Relaxed structures: Al3Cr on amorphous Al2O3

The learned potential PET-MAD made the oxide and the electrode by melting and quenching. DFT then relaxed the atoms toward forces of 0.1 eV/Å.

A periodic stack of oxide and electrode (Al117Cr20O87), relaxed in r2SCAN:
224
Lattice="10.5 0 0 0 10.5 0 0 0 27.321" pbc="T T T"
O 7.494 8.494 0.189
Al 9.873 3.415 0.497
O 1.808 5.973 0.534
O 6.887 5.768 0.735
Al 0.176 6.433 0.738
O 1.161 3.283 1.132
O 4.208 1.813 1.198
O 4.047 4.7 1.176
O 9.044 1.974 1.258
O 6.496 3.287 1.374
O 9.79 5.021 1.436
O 2.4 9.647 1.441
O 6.63 0.298 1.499
Al 4.842 0.017 1.556
Al 9.907 0.427 1.604
Al 7.367 1.833 1.803
Al 4.816 3.276 1.939
Al 7.207 9.095 1.861
Al 2.704 5.573 1.96
O 0.201 7.725 2.009
O 5.42 8.744 2.034
O 0.83 1.1 2.306
O 8.919 9.689 2.438
Al 6.905 5.983 2.502
Al 1.747 8.403 2.491
O 3.003 7.21 2.661
O 7.739 7.536 2.75
Al 1.25 2.902 2.885
Al 2.33 0.406 3.005
O 4.112 0.211 3.237
Al 9.489 4.842 3.181
Al 4.631 7.703 3.208
Al 9.382 7.979 3.273
O 2.017 4.652 3.365
O 7.764 4.688 3.355
O 5.394 6.125 3.381
O 7.375 1.924 3.52
O 5.15 3.455 3.64
O 10.232 3.353 3.74
O 1.522 9.521 3.881
O 2.255 1.929 4
O 9.859 6.291 4.011
Al 6.959 3.458 4.398
O 4.602 8.607 4.734
Al 4.646 4.755 4.761
Al 4.81 10.394 4.871
O 9.668 0.748 4.955
Al 7.858 1.013 4.972
O 9.811 8.477 4.97
Al 2.11 5.113 5.218
O 3.547 6.159 5.162
Al 0.324 9.889 5.213
O 6.464 0.108 5.273
Al 9.929 2.505 5.285
O 8.207 2.719 5.622
O 6.152 4.477 5.636
Al 2.628 2.185 5.708
O 3.29 3.813 5.656
Al 9.873 6.809 5.751
O 3.666 0.702 6.062
Al 4.256 7.502 6.05
O 0.908 2.885 6.183
O 0.923 5.975 6.237
O 8.396 6.154 6.442
O 1.266 10.441 6.591
Al 6.771 5.57 6.84
O 5.601 6.868 6.893
O 3.156 8.341 7.091
Al 2.917 10.125 7.446
Al 0.587 3.239 8.017
Al 0.25 0.433 8.117
Al 0.797 6.311 8.237
Al 8.991 9.119 8.22
Al 8.623 6.577 8.333
Al 3.377 7.619 8.831
Cr 5.997 6.809 8.972
Al 5.307 9.334 9.304
Al 7.114 4.526 9.391
Al 9.133 2.464 9.469
Al 1.986 1.724 9.634
Al 7.728 0.318 9.815
Al 4.299 5.019 9.751
Cr 9.762 4.984 9.81
Al 1.686 9.443 9.937
Al 1.751 4.439 9.982
Cr 7.428 8.233 10.002
Al 10.001 7.757 10.435
Cr 1.912 6.947 10.609
Al 4.173 0.675 10.707
Cr 5.024 7.167 10.928
Al 10.31 0.431 11.01
Cr 8.102 6.293 10.983
Al 6.115 2.499 11.103
Al 3.234 2.951 11.642
Al 8.587 3.857 11.616
Cr 6.265 9.957 11.629
Cr 0.55 2.886 11.681
Al 0.147 5.599 12.044
Cr 2.933 5.566 11.963
Al 3.328 8.698 11.97
Cr 8.524 9.359 11.984
Al 5.936 5.134 12.068
Al 8.187 1.345 12.386
Cr 0.756 8.741 12.41
Al 2.063 0.68 12.474
Al 6.785 7.617 12.758
Cr 9.379 7.592 13.115
Al 5.857 1.214 13.534
Cr 7.096 3.401 13.592
Cr 8.106 5.451 13.581
Al 4.332 6.775 13.624
Cr 1.753 6.955 13.64
Al 10.229 0.366 13.688
Al 1.701 3.987 13.684
Al 9.716 3.111 13.854
Al 4.378 3.762 13.906
Al 5.026 9.367 13.957
Cr 7.732 9.834 14.122
Cr 2.324 9.242 14.332
Al 3.509 1.048 14.755
Cr 6.186 5.306 14.808
Al 10.358 5.866 14.881
Cr 8.12 1.46 15.03
Al 10.33 8.681 15.041
Cr 2.806 5.518 15.294
Al 7.802 7.51 15.283
Al 5.971 2.649 15.818
Al 8.265 4.08 15.779
Al 5.068 7.18 16.119
Al 6.37 10.387 16.233
Al 2.545 3.043 16.305
Al 1.766 7.616 16.262
Al 1.395 0.223 16.357
Al 3.804 9.417 16.53
Al 10.214 2.316 16.691
Al 4.74 4.642 16.961
Al 9.062 10.228 16.999
Al 1.071 5.088 17.265
Al 7.115 5.921 17.357
Al 9.611 7.107 17.416
Al 4.253 1.257 17.628
Al 7.721 1.997 17.753
Al 3.298 6.51 18.003
Al 9.237 4.332 18.276
Al 2.452 9.066 18.826
Al 3.835 3.309 19.135
Al 10.303 8.93 19.091
Al 6.369 3.982 19.159
O 3.615 8.816 20.245
O 2.593 3.9 20.371
Al 2.616 5.761 20.36
O 6.848 4.945 20.696
Al 8.707 4.472 20.754
O 9.463 8.496 20.831
Al 5.233 9.249 20.823
O 6.761 10.206 20.759
O 6.285 7.747 20.901
O 1.596 7.044 21.203
O 8.062 2.719 21.288
O 10.378 3.734 21.334
Al 7.765 8.767 21.269
Al 5.791 6.109 21.448
Al 7.066 1.282 21.629
O 0.583 1.43 21.578
Al 1.58 3.101 21.605
O 3.98 6.066 21.637
Al 10.428 7.313 21.812
O 9.408 5.854 21.94
Al 3.008 8.244 21.911
Al 9.552 2.135 22.089
O 4.549 9.39 22.434
O 8.552 0.637 22.548
O 1.865 9.463 22.498
O 5.599 1.446 22.551
O 2.655 1.991 22.656
Al 1.5 0.626 22.805
O 1.724 4.628 22.842
Al 10.424 4.702 22.982
O 7.655 8.623 23.038
O 6.185 6.036 23.23
Al 4.245 2.24 23.318
Al 3.201 5.479 23.374
O 4.516 3.98 23.496
O 9.98 3.02 23.596
O 2.89 7.442 23.562
O 0.11 7.62 23.621
Al 5.152 10.188 23.924
Al 6.609 7.58 24.015
Al 8.371 10.124 24.018
Al 1.451 8.739 24.117
Al 6.063 4.507 24.215
O 7.408 3.335 24.349
O 0.754 0.066 24.359
O 6.744 0.13 24.545
O 9.741 5.283 24.597
O 4.247 1.08 24.722
O 5.22 8.455 24.681
Al 9.403 7.024 24.948
Al 9.199 3.601 25.06
O 9.084 8.939 25.111
Al 7.197 1.715 25.167
O 3.321 5.735 25.151
O 8.878 1.158 25.25
Al 3.762 7.519 25.303
O 7.515 6.881 25.359
O 2.399 8.716 25.723
Al 0.067 0.87 25.838
O 5.723 4.726 25.95
O 0.183 2.794 26.211
O 3.409 3.217 26.384
Al 4.484 1.645 26.541
O 6.176 2.197 26.465
O 1.792 0.934 26.644
Al 4.051 5.059 26.625
O 8.514 3.853 26.707
O 9.926 7.24 26.706
O 4.72 6.958 26.777
Al 9.086 8.831 26.832
Al 6.51 7.071 26.895
Al 1.855 2.673 26.952
Al 2.652 9.932 27.017
O 4.348 10.373 27.103
Al 6.838 4.086 27.167
O 10.047 10.245 27.279

A periodic stack of oxide and electrode (Al117Cr20O87), relaxed in r2SCAN:
224
Lattice="10.5 0 0 0 10.5 0 0 0 27.6016" pbc="T T T"
O 6.221 3.712 0.255
O 2.786 8.24 0.314
Al 5.849 1.971 0.449
O 9.074 4.957 0.411
O 6.347 6.214 0.448
O 4.092 1.551 0.548
O 3.575 4.513 0.453
Al 0.414 0.905 0.594
Al 3.026 6.343 0.598
Al 3.592 10.159 0.663
Al 2.965 2.889 0.913
O 1.206 6.5 0.947
O 1.751 10.299 1.021
Al 7.366 4.896 1.061
Al 5.816 7.815 1.25
Al 1.291 8.439 1.278
O 9.951 8.68 1.456
Al 10.249 5.704 1.563
O 5.08 9.604 1.571
O 4.298 6.886 1.845
O 10.226 1.62 2.04
O 6.349 1.599 2.117
O 9.057 6.582 2.537
O 2.463 2.814 2.632
O 0.388 4.556 2.74
O 6.815 8.057 2.691
Al 6.408 10.311 2.67
O 7.435 4.481 2.771
O 8.226 10.188 2.779
O 2.089 8.171 2.89
Al 8.691 8.404 2.873
Al 0.675 2.825 2.965
Al 6.694 2.929 3.306
Al 3.486 7.018 3.394
Al 9.331 0.9 3.607
O 2.83 5.429 3.745
Al 8.223 5.798 3.96
O 5.114 3.333 4.091
Al 3.229 3.638 4.1
O 8.011 2.125 4.156
Al 1.227 8.727 4.29
O 5.972 9.919 4.322
O 10.42 9.893 4.302
O 0.098 2.024 4.412
Al 0.958 5.359 4.381
O 8.439 7.884 4.578
Al 6.356 8.015 4.555
O 4.455 7.707 4.735
O 9.658 5.234 4.894
O 6.665 6.187 4.851
O 1.06 7.096 5.027
O 1.669 3.861 5.119
O 2.397 9.486 5.329
O 3.481 2.025 5.431
Al 5.054 2.75 5.834
Al 8.076 2.245 6.005
Al 0.787 2.57 5.967
Al 6.071 10.334 6.047
Al 2.905 0.522 6.129
O 8.802 0.622 6.115
Al 3.665 8.466 6.148
Al 10.306 10.315 6.13
O 6.317 1.59 6.203
O 7.647 4.012 6.189
Al 8.433 8.002 6.356
O 6.826 8.747 6.35
Al 6.523 5.401 6.491
O 1.198 0.908 6.557
O 5.011 4.311 6.63
Al 9.306 4.891 6.628
O 4.375 10.053 6.627
Al 0.873 7.289 6.828
O 10.106 8.621 6.762
O 9.852 3.111 6.867
O 8.258 6.364 7.034
O 0.379 5.687 7.307
O 2.551 7.676 7.288
Al 4.255 4.648 8.257
Al 9.549 3.217 8.819
Al 5.605 6.817 8.797
Al 2.376 3.1 8.924
Al 8.156 5.7 9.133
Al 2.894 7.323 9.115
Al 0.553 5.368 9.169
Al 4.78 1.489 9.6
Al 7.372 2.055 9.584
Al 9.982 0.976 10.03
Al 1.005 9.252 10.216
Al 9.899 7.333 10.428
Al 7.25 7.956 10.406
Al 4.069 9.363 10.421
Al 5.769 4.593 10.463
Al 2.135 1.069 10.564
Al 2.693 5.266 10.835
Cr 0.759 3.256 10.96
Al 8.563 4.026 11.33
Al 6.48 10.377 11.303
Al 3.679 3.034 11.45
Al 4.916 7.059 11.588
Al 8.928 9.53 11.84
Cr 6.201 2.453 11.899
Cr 8.414 1.515 11.975
Cr 4.328 0.752 12.274
Al 0.387 5.529 12.343
Cr 0.174 0.606 12.517
Al 2.326 9.703 12.5
Al 6.854 5.695 12.784
Cr 0.479 8.225 12.76
Cr 4.528 4.946 12.871
Cr 2.007 1.811 13.003
Al 2.676 6.857 13.036
Al 8.839 7.188 12.958
Cr 4.631 9.127 13.075
Al 10.064 3.028 13.281
Cr 2.268 3.911 13.348
Cr 7.325 3.237 13.539
Cr 6.093 0.748 13.745
Al 6.94 8.78 13.693
Al 4.646 2.729 14.064
Al 8.737 0.75 14.268
Cr 4.92 7.041 14.301
Cr 0.738 10.012 14.498
Al 3.374 0.38 14.581
Al 8.776 5.149 14.606
Cr 0.512 6.972 14.646
Cr 0.884 1.891 15.15
Al 6.108 4.868 15.202
Al 3.329 5.251 15.199
Al 2.702 8.298 15.186
Al 9.198 8.664 15.175
Al 0.787 4.492 15.301
Cr 5.114 9.128 15.477
Cr 2.745 2.663 15.683
Al 7.072 2.258 15.814
Al 6.988 7.377 15.977
Cr 7.164 10.061 16.067
Al 9.794 0.341 16.634
Al 4.898 0.977 16.565
Al 1.995 0.227 16.829
Cr 0.645 8.512 16.8
Al 9.524 3.253 16.92
Al 9.57 6.333 16.959
Al 4.632 6.722 16.996
Al 1.753 6.378 17.181
Al 4.637 3.725 17.252
Al 1.779 3.932 17.755
Al 7.194 4.305 17.948
Al 8.711 8.748 17.958
Al 2.933 8.507 18.117
Al 5.824 9.099 18.123
Al 7.629 0.971 18.26
Al 3.245 1.855 18.579
Al 0.443 1.996 18.676
Al 7.126 6.808 18.759
Al 0.528 9.789 18.922
Al 5.787 2.398 19.375
O 3.129 8.226 19.898
O 0.35 2.388 20.434
Al 4.787 7.628 20.482
O 6.623 6.884 20.627
O 1.023 9.932 20.779
Al 6.143 4.931 20.956
O 1.623 4.954 20.96
O 4.483 5.639 21.015
O 5.991 3.107 21.066
Al 0.034 0.902 21.294
Al 2.515 8.993 21.403
Al 0.582 6.239 21.556
O 9.579 7.237 21.576
Al 0.685 3.463 21.827
Al 3.21 4.635 21.816
O 9.2 0.016 21.933
O 4.428 8.698 21.926
Al 7.79 6.957 21.964
O 1.728 7.487 22.136
O 2.331 3.074 22.411
Al 9.594 8.89 22.364
O 6.925 0.783 22.477
O 7.099 5.452 22.612
Al 5.849 2.199 22.682
O 10.152 2.16 22.72
O 10.441 4.933 22.691
O 7.902 8.437 22.926
O 2.522 9.979 22.961
Al 8.51 1.565 23.096
O 4.658 3.511 23.152
O 4.497 1.022 23.387
O 3.184 5.52 23.452
Al 4.308 9.629 23.463
O 7.347 2.917 23.621
Al 7.223 9.934 23.561
Al 3.217 2.211 23.688
Al 2.461 7.061 23.681
O 0.017 9.189 23.849
Al 7.217 4.579 24.179
Al 1.439 10.228 24.3
Al 10.425 5.238 24.384
O 3.608 8.14 24.435
Al 4.228 4.559 24.487
O 8.354 0.44 24.581
O 0.929 6.686 24.623
O 5.877 9.528 24.578
O 1.755 1.412 24.691
O 8.733 5.091 25.013
O 3.207 3.331 25.245
O 5.759 4.875 25.32
Al 0.223 8.166 25.307
O 0.474 4.112 25.65
O 1.651 9.141 25.726
Al 1.635 2.785 25.831
Al 8.345 1.062 26.237
Al 3.294 8.275 26.187
O 9.501 7.862 26.404
Al 6.006 9.782 26.36
O 8.806 2.628 26.545
Al 9.348 4.186 26.456
O 3.922 6.502 26.598
O 4.284 9.715 26.636
O 6.626 0.912 26.814
Al 5.179 5.16 27.106
O 9.532 0.132 27.235
O 1.482 2.319 27.546
O 7.064 8.835 27.506
Al 8.904 8.944 27.58

A periodic stack of oxide and electrode (Al117Cr20O87), relaxed in r2SCAN:
224
Lattice="10.5 0 0 0 10.5 0 0 0 27.673" pbc="T T T"
O 0.063 7.424 0.042
O 4.943 2.434 0.134
O 4.34 5.36 0.238
O 6.213 10.382 0.248
O 7.146 4.146 0.338
Al 6.172 8.679 0.407
O 0.758 1.679 0.594
Al 0.991 3.44 0.668
Al 5.479 4.075 0.673
O 7.861 8.161 0.795
Al 2.747 5.332 1.02
Al 6.011 1.297 1.143
O 0.798 9.622 1.135
O 4.773 8.195 1.298
Al 8.28 3.537 1.466
O 10.04 4.004 1.527
O 2.536 3.665 1.642
O 7.699 1.826 1.767
Al 0.627 7.911 1.804
O 1.961 6.633 1.877
Al 1.08 0.617 2.032
O 9.601 6.987 2.446
O 5.23 4.02 2.461
O 5.02 1.395 2.619
Al 7.998 7.757 2.635
Al 3.68 2.759 2.726
O 2.608 1.01 2.768
O 6.477 6.774 2.793
O 8.129 4.567 2.932
Al 9.812 5.262 2.894
Al 4.904 7.657 2.924
Al 8.397 0.719 2.981
O 10.183 0.771 3.085
O 7.838 9.523 3.125
Al 6.445 5.051 3.346
Al 4.035 0.238 3.535
O 3.933 6.364 3.641
Al 2.114 6.603 3.7
O 1.179 8.194 3.657
O 0.746 5.382 3.924
O 4.573 9.108 3.943
O 3.14 3.193 4.367
O 8.28 1.209 4.679
O 8.029 7.537 4.734
Al 10.203 0.815 4.916
Al 7.928 9.266 4.951
O 6.58 5.091 5.077
O 4.13 0.809 5.195
O 0.218 2.458 5.237
Al 0.616 8.806 5.248
O 9.584 9.673 5.309
O 1.363 10.438 5.443
Al 4.073 6.136 5.534
O 2.34 6.427 5.494
Al 1.802 3.169 5.595
O 9.354 5.168 5.615
Al 4.279 2.667 5.741
Al 7.864 6.121 5.744
Al 0.635 5.852 5.766
Al 4.988 9.139 5.827
O 6.581 10.026 5.799
O 6.025 2.618 5.993
O 5.135 7.418 5.989
Al 7.249 1.347 6.189
O 4.368 4.524 6.215
Al 9.807 3.596 6.344
Al 2.772 0.445 6.385
O 0.257 7.498 6.395
O 0.966 4.335 6.606
O 2.774 2.191 6.695
Al 6.092 4.369 6.79
O 8.597 2.492 6.966
O 3.644 9.544 7.01
O 7.379 5.637 7.386
Al 0.032 7.687 8.225
Al 8.906 1.313 8.38
Al 3.414 9.366 8.875
Al 6.471 0.503 9.038
Al 8.156 6.278 8.962
Al 5.532 2.966 9.075
Al 0.571 10.255 9.143
Al 5.959 8.412 9.228
Al 8.603 8.966 9.376
Al 5.257 5.695 9.521
Al 0.218 5.46 9.676
Al 3.065 1.541 9.807
Al 0.218 2.452 9.799
Al 2.753 5.608 10.418
Al 1.416 8.04 10.641
Cr 4.123 7.708 10.831
Al 8.268 1.819 10.857
Cr 7.004 6.963 11.12
Al 4.259 3.453 11.227
Al 6.844 4.239 11.159
Al 7.044 9.717 11.404
Cr 9.388 7.331 11.501
Al 4.282 10.079 11.455
Al 1.62 3.344 11.715
Cr 9.707 9.771 11.653
Al 1.45 0.357 11.813
Al 9.423 4.6 11.87
Al 4.908 5.787 12.241
Al 5.983 1.621 12.372
Cr 1.15 5.918 12.412
Cr 3.422 1.643 12.63
Cr 10.123 2.006 12.716
Cr 2.993 7.275 12.806
Cr 5.482 8.119 12.853
Cr 7.261 5.954 13.02
Cr 8.315 0.634 13.134
Cr 7.856 3.085 13.164
Al 0.696 8.269 13.195
Al 8.172 8.485 13.327
Cr 5.615 3.812 13.612
Al 3.082 4.338 13.604
Cr 5.853 10.011 13.709
Al 9.534 6.236 13.937
Al 3.184 10.006 13.895
Cr 1.693 1.841 14.077
Al 0.514 4.087 14.064
Al 10.483 10.409 14.265
Al 4.297 1.908 14.842
Cr 4.967 5.585 14.786
Al 1.8 6.439 14.968
Al 9.371 2.221 15.164
Al 7.489 4.716 15.172
Al 6.676 7.492 15.227
Al 4.043 7.997 15.278
Al 7.958 10.11 15.421
Cr 6.842 2.187 15.462
Cr 1.646 8.98 15.581
Al 9.85 8.018 15.855
Al 5.5 10.314 16.126
Al 2.445 3.592 16.178
Cr 5.297 3.723 16.311
Al 1.744 0.878 16.416
Al 9.911 5.215 16.52
Cr 8.233 3.433 17.157
Al 3.939 5.672 17.266
Al 4.016 1.76 17.645
Al 0.167 2.585 17.583
Al 1.718 7.43 17.58
Al 3.338 9.605 17.594
Al 8.343 0.913 17.701
Al 6.704 5.506 17.65
Al 7.534 8.316 17.744
Al 0.011 9.74 17.819
Al 6.35 2.49 18.292
Al 1.56 4.991 18.74
Al 4.889 7.633 18.693
Al 5.902 10.294 18.747
Al 9.854 7.048 18.755
Al 9.536 4.23 19.18
O 4.226 7.672 20.493
O 2.393 5.073 20.602
O 5.702 10.34 20.61
O 9.276 3.383 20.851
Al 2.91 6.675 21.137
O 1.369 7.574 21.228
Al 4.448 9.268 21.248
O 1.209 2.378 21.286
O 6.358 2.809 21.25
O 2.861 10.156 21.268
Al 7.753 3.945 21.409
Al 9.047 6.901 21.355
O 0.102 0.096 21.509
Al 6.618 1.045 21.521
O 7.649 5.745 21.467
Al 1.295 9.291 21.49
Al 10.013 1.943 21.694
O 3.591 2.609 21.707
Al 2.169 3.777 21.737
O 8.339 1.001 21.803
O 8.493 8.468 21.839
Al 2.457 1.248 21.9
Al 5.007 3.443 22.222
O 5.044 5.16 22.174
Al 9.102 9.966 22.296
Al 6.563 5.635 22.864
O 9.988 6.457 22.933
O 4.812 8.873 22.914
O 2.918 6.765 22.958
O 5.886 0.857 23.133
O 7.523 4.04 23.249
Al 1.157 7.197 23.216
O 1.157 8.962 23.265
O 10.137 2.576 23.436
O 1.96 1.01 23.584
O 2.128 3.925 23.552
Al 4.301 7.353 23.907
O 6.178 6.893 23.998
O 9.473 10.228 24.019
O 4.996 3.337 24.055
Al 8.763 3.26 24.336
Al 5.249 9.982 24.291
Al 0.769 10.302 24.389
Al 6.028 1.981 24.508
Al 1.291 2.456 24.469
Al 3.52 4.184 24.699
Al 9.67 6.148 24.694
O 7.749 1.867 25.042
O 0.86 6.628 25.002
O 6.931 9.54 24.972
O 4.035 5.847 25.17
O 4.106 8.744 25.18
Al 8.369 0.138 25.329
O 9.356 4.568 25.268
Al 6.99 7.788 25.26
O 4.942 0.923 25.404
O 0.488 1.304 25.601
O 8.658 7.386 25.648
O 2.836 2.888 25.758
O 1.209 9.406 25.889
Al 2.868 9.157 26.403
Al 3.824 1.613 26.592
Al 1.243 6.607 26.703
Al 4.396 6.675 26.72
O 5.95 7.526 26.672
O 9.269 10.039 26.777
O 2.802 7.448 27.013
Al 0.62 0.228 27.067
O 2.919 0.241 27.164
Al 9.125 8.287 27.209
O 1.504 4.971 27.427

A periodic stack of oxide and electrode (Al117Cr20O87), relaxed in r2SCAN:
224
Lattice="10.5 0 0 0 10.5 0 0 0 28.3568" pbc="T T T"
Al 3.566 1.397 0.213
O 4.436 2.943 0.249
O 7.824 9.698 0.168
O 5.538 7.641 0.346
Al 9.104 5.401 0.393
Al 1.891 5.706 0.391
O 4.925 0.072 0.564
Al 6.089 3.315 0.74
O 8.492 3.706 0.687
Al 4.302 8.923 0.662
Al 9.692 9.75 0.733
O 0.254 5.174 0.867
O 1.053 9.77 0.882
Al 6.619 0.129 1.025
O 9.688 0.981 1.014
O 6.977 1.826 1.034
O 8.064 6.582 0.974
O 2.05 7.299 1.197
Al 1.064 1.024 1.463
Al 6.453 6.544 1.485
O 5.652 4.917 1.565
Al 8.726 2.249 1.795
O 2.89 1.399 2.013
O 2.401 4.701 1.964
O 9.372 8.833 2.204
Al 0.698 4.372 2.444
O 3.855 8.997 2.386
O 0.223 2.649 2.471
Al 4.067 4.85 2.469
O 6.652 9.795 2.645
Al 2.73 7.667 2.794
Al 7.886 8.561 3.147
O 4.053 6.47 3.198
O 6.716 7.181 3.157
O 0.665 0.239 3.292
O 7.998 2.172 3.36
Al 3.57 2.054 3.501
Al 0.03 9.118 3.525
Al 5.051 9.756 3.554
O 4.477 3.63 3.674
O 10.366 4.996 3.789
O 5.001 1.011 3.906
O 1.438 8.078 3.974
Al 0.564 1.804 4.064
Al 5.355 7.001 4.346
Al 6.773 1.555 4.421
O 2.131 2.602 4.45
O 9.027 8.61 4.542
O 5.007 8.596 4.809
O 2.251 5.768 5.3
O 7.441 0.306 5.397
Al 5.078 3.989 5.396
O 10.23 1.492 5.529
Al 10.034 5.102 5.469
O 5.784 5.678 5.468
O 6.425 2.869 5.609
Al 2.247 4.069 5.698
Al 1.485 7.263 5.652
O 10.294 6.794 6.024
O 8.409 4.732 6.067
Al 9.092 8.081 6.249
Al 8.876 0.581 6.251
O 0.57 3.879 6.314
O 3.753 3.678 6.396
Al 7.081 5.767 6.745
Al 7.626 3.286 6.855
O 1.767 8.502 6.914
O 9.655 9.616 6.922
O 7.708 7.362 7.086
Al 0.075 2.383 7.159
O 8.76 2.065 7.36
O 0.979 0.995 7.813
O 6.727 4.422 7.89
Al 0.685 9.671 7.987
Al 2.982 8.018 8.249
Al 3.203 5.505 8.776
Al 7.599 7.543 9.086
Al 5.095 9.218 9.132
Al 1.692 1.576 9.418
Al 1.055 4.162 9.642
Al 6.926 4.564 9.773
Al 9.365 5.714 10.167
Al 2.308 9.523 10.314
Al 5.226 6.644 10.385
Al 10.006 8.796 10.367
Al 7.38 9.848 10.374
Al 4.101 1.104 10.532
Al 1.543 6.913 10.552
Al 6.675 2.046 10.872
Al 9.346 2.867 10.932
Al 3.271 4.727 11.227
Al 0.553 0.667 11.741
Al 5.103 9.049 11.793
Al 7.616 7.294 11.894
Al 5.511 4.002 12.421
Al 8.405 0.566 12.5
Al 0.954 4.289 12.503
Cr 1.163 8.78 12.466
Al 10.06 6.718 12.695
Al 2.951 2.274 12.83
Al 3.152 7.435 12.755
Cr 2.847 10.207 12.858
Al 8.087 4.747 12.974
Al 5.53 0.772 13.348
Al 5.551 6.712 13.464
Al 9.825 2.55 13.701
Cr 7.258 2.57 13.758
Cr 3.329 4.854 13.861
Al 7.046 9.075 13.953
Al 9.726 8.889 14.083
Cr 1.605 6.122 14.176
Cr 4.51 9.105 14.328
Al 0.899 0.592 14.42
Cr 8.022 6.739 14.511
Al 4.768 2.864 14.704
Cr 3.571 0.623 14.871
Al 10.014 4.962 14.925
Al 1.952 8.806 14.979
Al 8.506 0.714 15.213
Al 6.126 4.965 15.295
Al 2.246 2.862 15.41
Cr 8.178 3.475 15.534
Al 3.58 6.781 15.741
Al 6.024 7.688 15.955
Cr 1.68 5.097 16.13
Al 0.022 7.157 16.228
Cr 8.297 8.664 16.203
Cr 6.066 10.238 16.157
Cr 6.481 2.048 16.321
Cr 10.353 2.375 16.305
Cr 10.34 9.716 16.438
Cr 4.148 9.437 16.627
Cr 4.086 4.27 16.829
Al 2.004 0.59 16.853
Cr 4.244 1.947 17.033
Al 7.989 6.048 16.958
Cr 8.099 0.087 17.595
Cr 6.242 3.859 17.661
Al 10.199 4.602 17.701
Al 1.818 8.606 17.894
Al 8.412 2.612 18.058
Al 1.907 3.104 18.182
Al 2.581 6.048 18.269
Al 5.324 6.198 18.33
Al 6.181 8.833 18.395
Al 10.47 0.794 18.466
Al 9.311 8.457 18.504
Al 5.996 1.159 18.678
Al 3.741 10.241 19.051
Al 4.341 3.541 19.281
Al 7.743 4.914 19.354
Al 8.302 0.247 19.902
Al 10.29 4.56 20.356
Al 1.382 10.288 20.409
O 8.767 5.589 20.673
Al 9.699 7.257 20.762
O 3.89 3.782 21.022
O 0.66 5.97 21.165
Al 1.971 2.861 21.324
O 0.389 8.856 21.277
O 0.069 3.077 21.396
O 8.807 0.516 21.606
O 2.013 1.039 21.786
O 6.218 5.765 21.962
O 8.429 7.967 22.122
Al 9.244 2.193 22.191
Al 4.642 4.91 22.157
O 7.957 3.29 22.324
Al 1.833 5.726 22.475
O 3.567 6.295 22.624
Al 8.877 9.599 22.712
Al 6.985 7.145 22.803
O 2.707 9.106 22.781
O 2.039 3.994 22.879
Al 1.045 8.558 22.85
Al 7.086 4.543 22.994
Al 3.124 0.403 23.058
O 5.483 3.881 23.457
Al 3.881 7.902 23.519
O 5.683 8.177 23.46
O 1.142 6.951 23.558
O 10.349 9.491 23.744
O 3.495 2.004 23.762
O 7.601 10.06 23.843
O 9.48 1.813 23.927
O 7.638 5.926 24.049
O 4.221 10.157 24.31
Al 5.056 2.472 24.512
Al 5.96 9.802 24.495
Al 2.587 3.501 24.599
O 6.34 1.331 24.946
O 10.072 4.848 24.915
Al 8.145 1.024 24.976
Al 10.093 3.073 25.064
O 2.288 5.23 25.176
Al 0.764 6.199 25.196
O 3.335 7.851 25.228
O 9.936 7.435 25.406
O 1.262 2.523 25.462
Al 8.638 6.199 25.523
Al 10.345 9.235 25.513
O 4.094 3.394 25.697
O 1.348 10.004 26.035
O 8.868 10.156 25.991
O 8.739 2.484 26.13
Al 3.679 9.549 26.061
O 5.534 9.11 26.176
Al 3.162 6.356 26.291
O 4.969 6.041 26.391
O 7.546 7.445 26.441
Al 1.794 1.163 26.556
O 3.511 0.75 26.768
Al 5.837 7.476 26.85
O 8.767 5.189 27.017
O 1.474 6.818 27.043
Al 4.604 4.254 27.138
Al 8.343 8.859 27.097
Al 8.071 3.593 27.26
O 6.37 3.859 27.407
O 10.034 8.632 27.688
O 3.194 8.755 27.683
O 3.212 5.176 27.766
Al 1.429 8.415 28.102
O 1.718 1.687 28.233
